Relaxed structures from a DFT study of these cases:
- the reaction OH* + aniline → NHPh* + H2O on amorphous Al2O3 with 7.2 OH per nm²
- the reaction aniline → NHPh* + H* (by N-H scission) on amorphous Al2O3 with 7.2 OH per nm²
- aniline adsorbed on amorphous Al2O3 with 7.2 OH per nm²

They can include metastable forms and reference structures, such as a clean host or a free molecule. Learned potentials proposed many of the starting structures, and made any amorphous part.

A slab (Al36C6H21NO61), relaxed in r2SCAN+rVV10 with the first 52 atoms held:
125
Lattice="10.3634 0 0 -0.0736 10.699 0 0 0 32.5" pbc="T T F"
H 0.559 4.656 6
H 9.607 0.713 6.198
H 5.632 10.403 6.731
O 0.467 5.129 6.828
O 9.748 10.666 6.761
H 9.216 6.821 7.071
O 5.081 10.394 7.52
H 5.85 3.325 7.611
H 1.074 0.032 7.696
O 8.667 6.339 7.703
O 9.895 2.857 7.856
O 7.309 9.059 7.923
O 7.394 1.112 8.008
O 5.21 2.731 8.013
O 2.407 3.369 8.13
Al 9.449 4.684 8.081
Al 1.776 5.05 8.104
O 2.843 6.349 8.106
Al 8.641 10.293 8.097
O 1.708 0.529 8.281
Al 1.059 2.227 8.485
Al 5.694 1.061 8.626
O 7.882 4.029 8.639
O 9.609 8.793 8.656
Al 8.473 2.212 8.85
Al 5.698 9.097 8.78
Al 8.071 7.672 8.858
O 3.776 9.044 9.201
Al 3.864 3.176 9.336
O 0.419 4.942 9.326
O 9.387 0.712 9.424
Al 3.141 7.388 9.432
O 4.031 1.361 9.509
O 6.329 7.542 9.528
Al 2.936 10.63 9.5
O 5.972 10.427 9.972
Al 6.879 4.149 10.114
O 0.801 2.328 10.245
O 5.134 4.168 10.174
Al 10.305 8.272 10.16
O 1.593 7.613 10.329
O 9.011 7.104 10.36
O 7.605 2.534 10.503
O 2.728 4.054 10.619
Al 0.226 0.58 10.739
O 4.096 6.629 10.674
Al 0.954 4.024 10.782
O 1.936 10.629 10.955
O 7.274 5.504 11.122
Al 5.875 6.843 11.183
O 9.971 9.604 11.252
Al 4.009 4.947 11.604
Al 5.898 10.124 11.645
Al 8.885 5.94 11.721
O 10.042 4.542 11.952
Al 8.035 1.819 12.084
Al 1.993 7.263 12.079
O 9.756 1.323 12.215
O 6.377 8.446 12.197
O 4.395 10.53 12.506
O 6.893 0.57 12.574
O 2.477 5.644 12.566
O 5.233 5.975 12.608
O 0.269 7.419 12.656
Al 2.559 10.392 12.685
O 4.528 3.557 12.756
Al 10.097 9.122 12.897
O 2.749 8.525 13.059
O 7.697 3.125 13.204
O 2.315 1.426 13.335
O 8.595 5.933 13.542
O 0.891 10.216 13.528
Al 0.412 1.197 13.714
Al 3.508 2.59 13.834
Al 6.04 3.328 13.762
Al 9.588 4.349 13.816
Al 7.066 8.475 13.879
Al 5.349 0.228 14.047
O 8.815 8.632 13.963
Al 2.259 5.339 14.303
Al 5.148 6.129 14.304
O 0.271 2.906 14.355
Al 9.959 7.007 14.429
O 5.088 1.909 14.491
O 0.537 5.478 14.524
H 1.198 3.252 14.657
O 2.636 3.732 14.813
O 6.621 9.976 14.778
O 9.432 0.889 14.94
O 6.04 4.699 14.87
O 3.504 6.541 14.877
O 6.469 7.154 14.858
Al 2.866 8.315 14.925
O 3.89 9.975 14.919
O 1.008 8.018 15.15
Al 7.601 5.62 15.341
O 8.654 4.133 15.41
Al 8.05 10.631 15.63
Al 9.172 2.489 15.87
H 3.906 10.061 15.887
O 8.939 6.806 15.951
H 0.842 8.317 16.051
O 7.62 1.533 16.336
H 8.673 7.681 16.311
O 3.046 8.562 16.696
O 8.464 9.417 16.817
H 6.988 1.763 17.023
H 4.37 4.917 16.998
O 10.109 2.478 17.324
N 6.919 5.665 17.331
H 2.947 7.804 17.27
H 0.406 3.162 17.436
H 6.303 6.476 17.357
H 9.046 9.697 17.526
C 4.949 4.235 17.61
H 3.34 2.844 17.817
C 6.284 4.504 17.892
H 7.756 5.906 17.854
C 4.37 3.062 18.072
C 7.035 3.615 18.652
C 5.113 2.164 18.833
H 8.087 3.803 18.835
C 6.442 2.449 19.129
H 4.658 1.248 19.191
H 7.034 1.757 19.716

A slab (Al36C6H21NO61), relaxed in r2SCAN+rVV10 with the first 52 atoms held:
125
Lattice="10.3634 0 0 -0.0736 10.699 0 0 0 32.5" pbc="T T F"
H 0.559 4.656 6
H 9.607 0.713 6.198
H 5.632 10.403 6.731
O 0.467 5.129 6.828
O 9.748 10.666 6.761
H 9.216 6.821 7.071
O 5.081 10.394 7.52
H 5.85 3.325 7.611
H 1.074 0.032 7.696
O 8.667 6.339 7.703
O 9.895 2.857 7.856
O 7.309 9.059 7.923
O 7.394 1.112 8.008
O 5.21 2.731 8.013
O 2.407 3.369 8.13
Al 9.449 4.684 8.081
Al 1.776 5.05 8.104
O 2.843 6.349 8.106
Al 8.641 10.293 8.097
O 1.708 0.529 8.281
Al 1.059 2.227 8.485
Al 5.694 1.061 8.626
O 7.882 4.029 8.639
O 9.609 8.793 8.656
Al 8.473 2.212 8.85
Al 5.698 9.097 8.78
Al 8.071 7.672 8.858
O 3.776 9.044 9.201
Al 3.864 3.176 9.336
O 0.419 4.942 9.326
O 9.387 0.712 9.424
Al 3.141 7.388 9.432
O 4.031 1.361 9.509
O 6.329 7.542 9.528
Al 2.936 10.63 9.5
O 5.972 10.427 9.972
Al 6.879 4.149 10.114
O 0.801 2.328 10.245
O 5.134 4.168 10.174
Al 10.305 8.272 10.16
O 1.593 7.613 10.329
O 9.011 7.104 10.36
O 7.605 2.534 10.503
O 2.728 4.054 10.619
Al 0.226 0.58 10.739
O 4.096 6.629 10.674
Al 0.954 4.024 10.782
O 1.936 10.629 10.955
O 7.274 5.504 11.122
Al 5.875 6.843 11.183
O 9.971 9.604 11.252
Al 4.009 4.947 11.604
Al 5.89 10.12 11.642
Al 8.887 5.931 11.725
O 10.06 4.552 11.957
Al 8.023 1.82 12.089
Al 2 7.276 12.075
O 9.735 1.302 12.216
O 6.372 8.448 12.199
O 4.388 10.544 12.501
O 6.873 0.569 12.582
O 2.483 5.651 12.564
O 5.234 5.978 12.611
O 0.289 7.437 12.663
Al 2.554 10.396 12.68
O 4.509 3.59 12.793
Al 10.105 9.14 12.9
O 2.768 8.527 13.061
O 7.659 3.119 13.197
O 2.311 1.439 13.315
O 8.617 5.936 13.542
O 0.906 10.233 13.517
Al 0.392 1.221 13.727
Al 3.524 2.551 13.796
Al 6.041 3.341 13.79
Al 9.641 4.347 13.847
Al 7.079 8.483 13.877
Al 5.375 0.232 14.032
O 8.825 8.631 13.955
Al 2.255 5.391 14.29
Al 5.167 6.14 14.309
O 0.194 2.885 14.372
Al 9.96 7.026 14.423
O 5.076 1.91 14.494
O 0.558 5.505 14.543
H 1.615 3.342 14.825
O 2.579 3.708 14.796
O 6.629 9.976 14.777
O 6.034 4.708 14.896
O 3.514 6.536 14.881
O 6.486 7.16 14.856
Al 2.876 8.334 14.924
O 3.908 9.981 14.916
O 9.506 0.797 15.013
O 1.025 8.035 15.149
Al 7.619 5.629 15.348
O 8.66 4.163 15.422
Al 8.04 10.65 15.653
Al 9.262 2.511 15.792
O 8.951 6.837 15.948
H 3.944 10.062 15.884
H 0.871 8.28 16.068
O 7.612 1.596 16.214
H 8.66 7.705 16.301
O 3.062 8.568 16.696
H 6.92 1.913 16.801
O 8.355 9.428 16.866
H 4.361 5.569 17.222
O 10.107 2.607 17.312
H 2.953 7.817 17.278
N 7.019 5.679 17.358
H 6.595 6.597 17.481
H 0.209 1.839 17.64
H 8.972 9.645 17.567
C 4.803 4.705 17.707
H 7.921 5.693 17.826
C 6.182 4.637 17.878
H 2.931 3.694 17.959
C 4.003 3.648 18.116
C 6.765 3.527 18.477
H 7.844 3.467 18.584
C 4.576 2.526 18.708
C 5.953 2.474 18.894
H 3.953 1.699 19.026
H 6.407 1.607 19.361

A slab (Al36C6H21NO61), relaxed in r2SCAN+rVV10 with the first 52 atoms held:
125
Lattice="10.3634 0 0 -0.0736 10.699 0 0 0 32.5" pbc="T T F"
H 0.559 4.656 6
H 9.607 0.713 6.198
H 5.632 10.403 6.731
O 0.467 5.129 6.828
O 9.748 10.666 6.761
H 9.216 6.821 7.071
O 5.081 10.394 7.52
H 5.85 3.325 7.611
H 1.074 0.032 7.696
O 8.667 6.339 7.703
O 9.895 2.857 7.856
O 7.309 9.059 7.923
O 7.394 1.112 8.008
O 5.21 2.731 8.013
O 2.407 3.369 8.13
Al 9.449 4.684 8.081
Al 1.776 5.05 8.104
O 2.843 6.349 8.106
Al 8.641 10.293 8.097
O 1.708 0.529 8.281
Al 1.059 2.227 8.485
Al 5.694 1.061 8.626
O 7.882 4.029 8.639
O 9.609 8.793 8.656
Al 8.473 2.212 8.85
Al 5.698 9.097 8.78
Al 8.071 7.672 8.858
O 3.776 9.044 9.201
Al 3.864 3.176 9.336
O 0.419 4.942 9.326
O 9.387 0.712 9.424
Al 3.141 7.388 9.432
O 4.031 1.361 9.509
O 6.329 7.542 9.528
Al 2.936 10.63 9.5
O 5.972 10.427 9.972
Al 6.879 4.149 10.114
O 0.801 2.328 10.245
O 5.134 4.168 10.174
Al 10.305 8.272 10.16
O 1.593 7.613 10.329
O 9.011 7.104 10.36
O 7.605 2.534 10.503
O 2.728 4.054 10.619
Al 0.226 0.58 10.739
O 4.096 6.629 10.674
Al 0.954 4.024 10.782
O 1.936 10.629 10.955
O 7.274 5.504 11.122
Al 5.875 6.843 11.183
O 9.971 9.604 11.252
Al 4.009 4.947 11.604
Al 5.921 10.129 11.647
Al 8.888 5.936 11.698
O 10.049 4.549 11.953
Al 8.03 1.817 12.082
Al 1.974 7.26 12.079
O 9.758 1.338 12.203
O 6.368 8.435 12.182
O 4.41 10.522 12.488
O 6.97 0.519 12.558
O 2.461 5.642 12.565
O 5.229 5.97 12.622
O 0.249 7.427 12.672
Al 2.566 10.383 12.722
O 4.511 3.573 12.774
Al 10.071 9.133 12.899
O 2.734 8.504 13.062
O 7.637 3.114 13.195
O 2.285 1.445 13.293
O 8.596 5.924 13.513
O 0.875 10.214 13.538
Al 0.4 1.198 13.694
Al 3.467 2.6 13.816
Al 6.006 3.312 13.79
Al 9.652 4.359 13.804
Al 7.03 8.498 13.861
O 8.782 8.633 13.964
Al 5.221 0.203 14.091
O 0.273 2.906 14.333
Al 2.247 5.357 14.305
Al 5.112 6.128 14.325
O 5.034 1.9 14.49
O 0.528 5.511 14.535
Al 9.934 7.037 14.452
H 1.211 3.247 14.66
O 2.594 3.739 14.795
O 6.471 7.136 14.808
O 6.514 9.968 14.778
O 3.595 10.121 14.813
O 9.391 0.887 14.905
O 6.036 4.703 14.918
O 3.474 6.564 14.885
Al 2.808 8.346 14.936
Al 7.626 5.621 15.096
O 0.953 8.043 15.185
O 8.656 4.139 15.365
H 3.212 10.644 15.573
Al 7.974 10.662 15.604
Al 9.159 2.486 15.812
O 8.835 6.746 15.943
H 0.804 8.295 16.104
O 7.581 1.584 16.29
H 8.531 7.595 16.326
O 3 8.556 16.705
O 8.395 9.431 16.764
N 2.538 0.725 16.982
H 1.69 1.297 16.993
H 6.925 1.802 16.965
O 10.259 2.38 17.159
H 3.009 7.741 17.209
H 3.001 3.32 17.271
H 2.295 10.468 17.285
C 3.633 1.303 17.64
H 8.845 9.698 17.566
C 3.764 2.693 17.718
H 0.075 3.171 17.668
H 4.477 10.11 18.067
C 4.646 0.488 18.158
C 4.877 3.253 18.324
H 4.966 4.332 18.378
C 5.75 1.062 18.776
C 5.877 2.447 18.865
H 6.521 0.419 19.185
H 6.737 2.889 19.354

A slab (Al36C6H21NO61), relaxed in r2SCAN+rVV10 with the first 52 atoms held:
125
Lattice="10.3634 0 0 -0.0736 10.699 0 0 0 32.5" pbc="T T F"
H 0.559 4.656 6
H 9.607 0.713 6.198
H 5.632 10.403 6.731
O 0.467 5.129 6.828
O 9.748 10.666 6.761
H 9.216 6.821 7.071
O 5.081 10.394 7.52
H 5.85 3.325 7.611
H 1.074 0.032 7.696
O 8.667 6.339 7.703
O 9.895 2.857 7.856
O 7.309 9.059 7.923
O 7.394 1.112 8.008
O 5.21 2.731 8.013
O 2.407 3.369 8.13
Al 9.449 4.684 8.081
Al 1.776 5.05 8.104
O 2.843 6.349 8.106
Al 8.641 10.293 8.097
O 1.708 0.529 8.281
Al 1.059 2.227 8.485
Al 5.694 1.061 8.626
O 7.882 4.029 8.639
O 9.609 8.793 8.656
Al 8.473 2.212 8.85
Al 5.698 9.097 8.78
Al 8.071 7.672 8.858
O 3.776 9.044 9.201
Al 3.864 3.176 9.336
O 0.419 4.942 9.326
O 9.387 0.712 9.424
Al 3.141 7.388 9.432
O 4.031 1.361 9.509
O 6.329 7.542 9.528
Al 2.936 10.63 9.5
O 5.972 10.427 9.972
Al 6.879 4.149 10.114
O 0.801 2.328 10.245
O 5.134 4.168 10.174
Al 10.305 8.272 10.16
O 1.593 7.613 10.329
O 9.011 7.104 10.36
O 7.605 2.534 10.503
O 2.728 4.054 10.619
Al 0.226 0.58 10.739
O 4.096 6.629 10.674
Al 0.954 4.024 10.782
O 1.936 10.629 10.955
O 7.274 5.504 11.122
Al 5.875 6.843 11.183
O 9.971 9.604 11.252
Al 4.009 4.947 11.604
Al 5.907 10.124 11.641
Al 8.89 5.93 11.704
O 10.067 4.559 11.96
Al 8.01 1.818 12.091
Al 1.98 7.272 12.075
O 9.73 1.318 12.194
O 6.368 8.442 12.186
O 4.396 10.533 12.47
O 6.913 0.539 12.58
O 2.465 5.648 12.563
O 5.231 5.975 12.621
O 0.27 7.443 12.681
Al 2.562 10.392 12.724
O 4.487 3.609 12.813
Al 10.08 9.15 12.903
O 2.751 8.504 13.063
O 7.604 3.116 13.189
O 2.272 1.466 13.262
O 8.616 5.928 13.517
O 0.886 10.233 13.532
Al 0.37 1.221 13.699
Al 3.477 2.564 13.781
Al 6.004 3.327 13.818
Al 9.692 4.352 13.832
Al 7.044 8.508 13.865
O 8.794 8.626 13.957
Al 5.262 0.22 14.053
Al 2.244 5.406 14.291
Al 5.131 6.142 14.324
O 0.196 2.883 14.352
O 5.02 1.907 14.488
Al 9.938 7.054 14.452
O 0.546 5.531 14.559
H 1.583 3.343 14.811
O 2.547 3.72 14.79
O 6.486 7.144 14.807
O 6.517 9.967 14.784
O 3.599 10.147 14.786
O 9.397 0.817 14.915
O 6.032 4.717 14.936
O 3.488 6.552 14.889
Al 2.825 8.369 14.929
Al 7.644 5.627 15.105
O 0.975 8.055 15.191
O 8.656 4.164 15.378
H 3.222 10.668 15.546
Al 7.956 10.68 15.638
Al 9.221 2.491 15.738
O 8.845 6.772 15.947
H 0.845 8.257 16.125
O 7.576 1.637 16.221
H 8.528 7.618 16.327
O 3.055 8.563 16.689
O 8.321 9.45 16.818
H 6.932 1.895 16.892
N 2.503 0.743 16.973
H 1.638 1.289 17.01
O 10.251 2.345 17.149
H 3.104 7.749 17.192
H 2.292 10.476 17.263
H 2.851 3.34 17.398
C 3.591 1.339 17.627
H 8.881 9.697 17.556
C 3.666 2.728 17.765
H 10.303 3.079 17.761
H 4.522 10.169 17.954
C 4.652 0.547 18.082
C 4.781 3.311 18.347
H 4.828 4.39 18.442
C 5.752 1.14 18.685
C 5.832 2.526 18.816
H 6.56 0.513 19.045
H 6.693 2.984 19.289

A slab (Al36C6H21NO61), relaxed in r2SCAN+rVV10 with the first 52 atoms held:
125
Lattice="10.3634 0 0 -0.0736 10.699 0 0 0 32.5" pbc="T T F"
H 0.559 4.656 6
H 9.607 0.713 6.198
H 5.632 10.403 6.731
O 0.467 5.129 6.828
O 9.748 10.666 6.761
H 9.216 6.821 7.071
O 5.081 10.394 7.52
H 5.85 3.325 7.611
H 1.074 0.032 7.696
O 8.667 6.339 7.703
O 9.895 2.857 7.856
O 7.309 9.059 7.923
O 7.394 1.112 8.008
O 5.21 2.731 8.013
O 2.407 3.369 8.13
Al 9.449 4.684 8.081
Al 1.776 5.05 8.104
O 2.843 6.349 8.106
Al 8.641 10.293 8.097
O 1.708 0.529 8.281
Al 1.059 2.227 8.485
Al 5.694 1.061 8.626
O 7.882 4.029 8.639
O 9.609 8.793 8.656
Al 8.473 2.212 8.85
Al 5.698 9.097 8.78
Al 8.071 7.672 8.858
O 3.776 9.044 9.201
Al 3.864 3.176 9.336
O 0.419 4.942 9.326
O 9.387 0.712 9.424
Al 3.141 7.388 9.432
O 4.031 1.361 9.509
O 6.329 7.542 9.528
Al 2.936 10.63 9.5
O 5.972 10.427 9.972
Al 6.879 4.149 10.114
O 0.801 2.328 10.245
O 5.134 4.168 10.174
Al 10.305 8.272 10.16
O 1.593 7.613 10.329
O 9.011 7.104 10.36
O 7.605 2.534 10.503
O 2.728 4.054 10.619
Al 0.226 0.58 10.739
O 4.096 6.629 10.674
Al 0.954 4.024 10.782
O 1.936 10.629 10.955
O 7.274 5.504 11.122
Al 5.875 6.843 11.183
O 9.971 9.604 11.252
Al 4.009 4.947 11.604
Al 5.888 10.119 11.64
Al 8.893 5.936 11.707
O 10.053 4.541 11.957
Al 8.016 1.816 12.087
Al 1.988 7.262 12.078
O 9.746 1.331 12.211
O 6.376 8.448 12.186
O 4.388 10.53 12.499
O 6.887 0.553 12.577
O 2.473 5.644 12.565
O 5.226 5.981 12.625
O 0.258 7.408 12.643
Al 2.554 10.396 12.685
O 4.514 3.569 12.768
Al 10.102 9.115 12.895
O 2.725 8.533 13.059
O 7.64 3.113 13.191
O 2.304 1.43 13.323
O 8.605 5.922 13.52
O 0.881 10.224 13.534
Al 0.399 1.205 13.709
Al 3.493 2.589 13.828
Al 6.014 3.33 13.788
Al 9.658 4.356 13.814
Al 7.065 8.497 13.865
Al 5.352 0.232 14.038
O 8.817 8.612 13.954
Al 2.267 5.352 14.306
Al 5.125 6.144 14.335
O 0.296 2.91 14.368
Al 9.944 7.023 14.44
O 5.063 1.906 14.491
O 0.549 5.509 14.531
H 1.244 3.253 14.664
O 2.62 3.736 14.804
O 6.49 7.148 14.809
O 6.621 9.981 14.78
O 9.416 0.903 14.923
O 6.04 4.713 14.905
O 3.474 6.581 14.874
Al 2.826 8.342 14.931
O 3.891 9.976 14.903
Al 7.624 5.624 15.147
O 0.952 8.049 15.154
O 8.652 4.138 15.348
Al 8.031 10.664 15.65
Al 9.122 2.495 15.851
O 8.875 6.744 15.939
H 0.693 8.592 15.907
H 3.862 10.11 15.865
O 7.577 1.555 16.323
H 8.598 7.597 16.328
O 2.96 8.664 16.688
O 8.501 9.428 16.792
H 7.162 1.81 17.186
H 2.577 8.039 17.303
O 9.939 2.512 17.383
H 0.321 3.101 17.503
H 4.686 7.267 17.523
H 8.996 9.704 17.565
H 3.313 5.202 17.739
C 5.148 6.321 17.781
C 4.383 5.167 17.909
H 7.124 7.141 17.88
C 6.525 6.242 17.961
C 4.978 3.955 18.23
H 4.378 3.055 18.31
C 7.137 5.029 18.264
C 6.357 3.882 18.421
H 8.213 4.97 18.39
N 6.959 2.637 18.704
H 7.946 2.707 18.93
H 6.46 2.094 19.394

A slab (Al36C6H21NO61), relaxed in r2SCAN+rVV10 with the first 52 atoms held:
125
Lattice="10.3634 0 0 -0.0736 10.699 0 0 0 32.5" pbc="T T F"
H 0.559 4.656 6
H 9.607 0.713 6.198
H 5.632 10.403 6.731
O 0.467 5.129 6.828
O 9.748 10.666 6.761
H 9.216 6.821 7.071
O 5.081 10.394 7.52
H 5.85 3.325 7.611
H 1.074 0.032 7.696
O 8.667 6.339 7.703
O 9.895 2.857 7.856
O 7.309 9.059 7.923
O 7.394 1.112 8.008
O 5.21 2.731 8.013
O 2.407 3.369 8.13
Al 9.449 4.684 8.081
Al 1.776 5.05 8.104
O 2.843 6.349 8.106
Al 8.641 10.293 8.097
O 1.708 0.529 8.281
Al 1.059 2.227 8.485
Al 5.694 1.061 8.626
O 7.882 4.029 8.639
O 9.609 8.793 8.656
Al 8.473 2.212 8.85
Al 5.698 9.097 8.78
Al 8.071 7.672 8.858
O 3.776 9.044 9.201
Al 3.864 3.176 9.336
O 0.419 4.942 9.326
O 9.387 0.712 9.424
Al 3.141 7.388 9.432
O 4.031 1.361 9.509
O 6.329 7.542 9.528
Al 2.936 10.63 9.5
O 5.972 10.427 9.972
Al 6.879 4.149 10.114
O 0.801 2.328 10.245
O 5.134 4.168 10.174
Al 10.305 8.272 10.16
O 1.593 7.613 10.329
O 9.011 7.104 10.36
O 7.605 2.534 10.503
O 2.728 4.054 10.619
Al 0.226 0.58 10.739
O 4.096 6.629 10.674
Al 0.954 4.024 10.782
O 1.936 10.629 10.955
O 7.274 5.504 11.122
Al 5.875 6.843 11.183
O 9.971 9.604 11.252
Al 4.009 4.947 11.604
Al 5.921 10.129 11.647
Al 8.888 5.937 11.698
O 10.049 4.55 11.953
Al 8.03 1.818 12.081
Al 1.974 7.261 12.079
O 9.757 1.338 12.202
O 6.369 8.435 12.183
O 4.41 10.521 12.489
O 6.968 0.521 12.559
O 2.461 5.643 12.564
O 5.229 5.97 12.622
O 0.249 7.429 12.673
Al 2.566 10.382 12.724
O 4.512 3.572 12.774
Al 10.07 9.134 12.899
O 2.735 8.503 13.064
O 7.639 3.115 13.196
O 2.284 1.446 13.292
O 8.596 5.925 13.513
O 0.875 10.214 13.537
Al 0.4 1.198 13.692
Al 3.468 2.6 13.814
Al 6.007 3.312 13.79
Al 9.651 4.359 13.803
Al 7.03 8.498 13.862
O 8.782 8.635 13.967
Al 5.221 0.204 14.09
O 0.271 2.906 14.332
Al 2.246 5.357 14.304
Al 5.112 6.127 14.325
O 5.034 1.901 14.49
O 0.527 5.511 14.535
Al 9.936 7.038 14.454
H 1.209 3.247 14.657
O 2.592 3.739 14.791
O 6.47 7.136 14.809
O 6.514 9.968 14.778
O 3.592 10.123 14.812
O 9.391 0.887 14.903
O 6.036 4.702 14.919
O 3.474 6.561 14.884
Al 2.812 8.345 14.938
Al 7.626 5.621 15.097
O 0.956 8.042 15.19
O 8.656 4.14 15.365
H 3.207 10.644 15.572
Al 7.977 10.659 15.603
Al 9.158 2.486 15.81
O 8.835 6.746 15.945
H 0.809 8.283 16.112
O 7.584 1.58 16.291
H 8.533 7.596 16.327
O 3.015 8.551 16.706
O 8.403 9.428 16.761
N 2.519 0.722 16.982
H 1.666 1.285 16.99
H 6.923 1.803 16.96
O 10.257 2.385 17.158
H 2.962 3.324 17.231
H 3.04 7.734 17.206
H 2.285 10.465 17.293
C 3.609 1.318 17.633
H 8.811 9.698 17.584
C 3.729 2.71 17.688
H 0.081 3.18 17.657
H 4.464 10.139 18.095
C 4.626 0.519 18.166
C 4.843 3.288 18.275
H 4.927 4.369 18.301
C 5.727 1.111 18.771
C 5.849 2.499 18.829
H 6.5 0.481 19.197
H 6.709 2.954 19.305

A slab (Al36H14O61), relaxed in r2SCAN+rVV10 with the first 52 atoms held:
111
Lattice="10.3634 0 0 -0.0736 10.699 0 0 0 32.5" pbc="T T F"
H 0.559 4.656 6
H 9.607 0.713 6.198
H 5.632 10.403 6.731
O 0.467 5.129 6.828
O 9.748 10.666 6.761
H 9.216 6.821 7.071
O 5.081 10.394 7.52
H 5.85 3.325 7.611
H 1.074 0.032 7.696
O 8.667 6.339 7.703
O 9.895 2.857 7.856
O 7.309 9.059 7.923
O 7.394 1.112 8.008
O 5.21 2.731 8.013
O 2.407 3.369 8.13
Al 9.449 4.684 8.081
Al 1.776 5.05 8.104
O 2.843 6.349 8.106
Al 8.641 10.293 8.097
O 1.708 0.529 8.281
Al 1.059 2.227 8.485
Al 5.694 1.061 8.626
O 7.882 4.029 8.639
O 9.609 8.793 8.656
Al 8.473 2.212 8.85
Al 5.698 9.097 8.78
Al 8.071 7.672 8.858
O 3.776 9.044 9.201
Al 3.864 3.176 9.336
O 0.419 4.942 9.326
O 9.387 0.712 9.424
Al 3.141 7.388 9.432
O 4.031 1.361 9.509
O 6.329 7.542 9.528
Al 2.936 10.63 9.5
O 5.972 10.427 9.972
Al 6.879 4.149 10.114
O 0.801 2.328 10.245
O 5.134 4.168 10.174
Al 10.305 8.272 10.16
O 1.593 7.613 10.329
O 9.011 7.104 10.36
O 7.605 2.534 10.503
O 2.728 4.054 10.619
Al 0.226 0.58 10.739
O 4.096 6.629 10.674
Al 0.954 4.024 10.782
O 1.936 10.629 10.955
O 7.274 5.504 11.122
Al 5.875 6.843 11.183
O 9.971 9.604 11.252
Al 4.009 4.947 11.604
Al 5.878 10.12 11.64
Al 8.894 5.928 11.706
O 10.069 4.554 11.956
Al 8.004 1.817 12.091
Al 1.992 7.277 12.081
O 9.725 1.311 12.205
O 6.368 8.453 12.196
O 4.381 10.546 12.5
O 6.868 0.555 12.583
O 2.482 5.653 12.57
O 5.236 5.974 12.62
O 0.282 7.435 12.669
Al 2.547 10.399 12.683
O 4.491 3.602 12.809
Al 10.101 9.138 12.901
O 2.749 8.533 13.066
O 7.6 3.12 13.171
O 2.304 1.439 13.304
O 8.628 5.93 13.513
O 0.892 10.24 13.522
Al 0.377 1.227 13.717
Al 3.508 2.55 13.8
Al 6.013 3.347 13.807
Al 9.709 4.349 13.833
Al 7.075 8.516 13.874
Al 5.367 0.236 14.034
O 8.824 8.617 13.959
Al 2.263 5.397 14.302
Al 5.147 6.157 14.324
O 0.224 2.889 14.355
O 5.062 1.913 14.501
O 0.563 5.527 14.547
Al 9.957 7.048 14.456
O 2.589 3.717 14.809
O 6.502 7.154 14.805
O 6.63 9.998 14.791
H 1.631 3.345 14.86
O 6.039 4.727 14.933
O 3.502 6.557 14.885
Al 2.853 8.348 14.935
O 3.905 9.986 14.911
O 9.447 0.836 14.967
Al 7.66 5.629 15.104
O 0.992 8.054 15.171
O 8.652 4.153 15.351
Al 8.037 10.666 15.688
Al 9.274 2.526 15.792
O 8.864 6.759 15.943
H 3.935 10.048 15.882
H 0.849 8.347 16.079
O 7.637 1.604 16.313
H 8.565 7.6 16.345
O 3.016 8.609 16.693
O 8.407 9.41 16.833
H 7 1.89 16.968
O 10.198 2.637 17.243
H 3.004 7.858 17.286
H 0.222 1.875 17.666
H 8.837 9.612 17.664
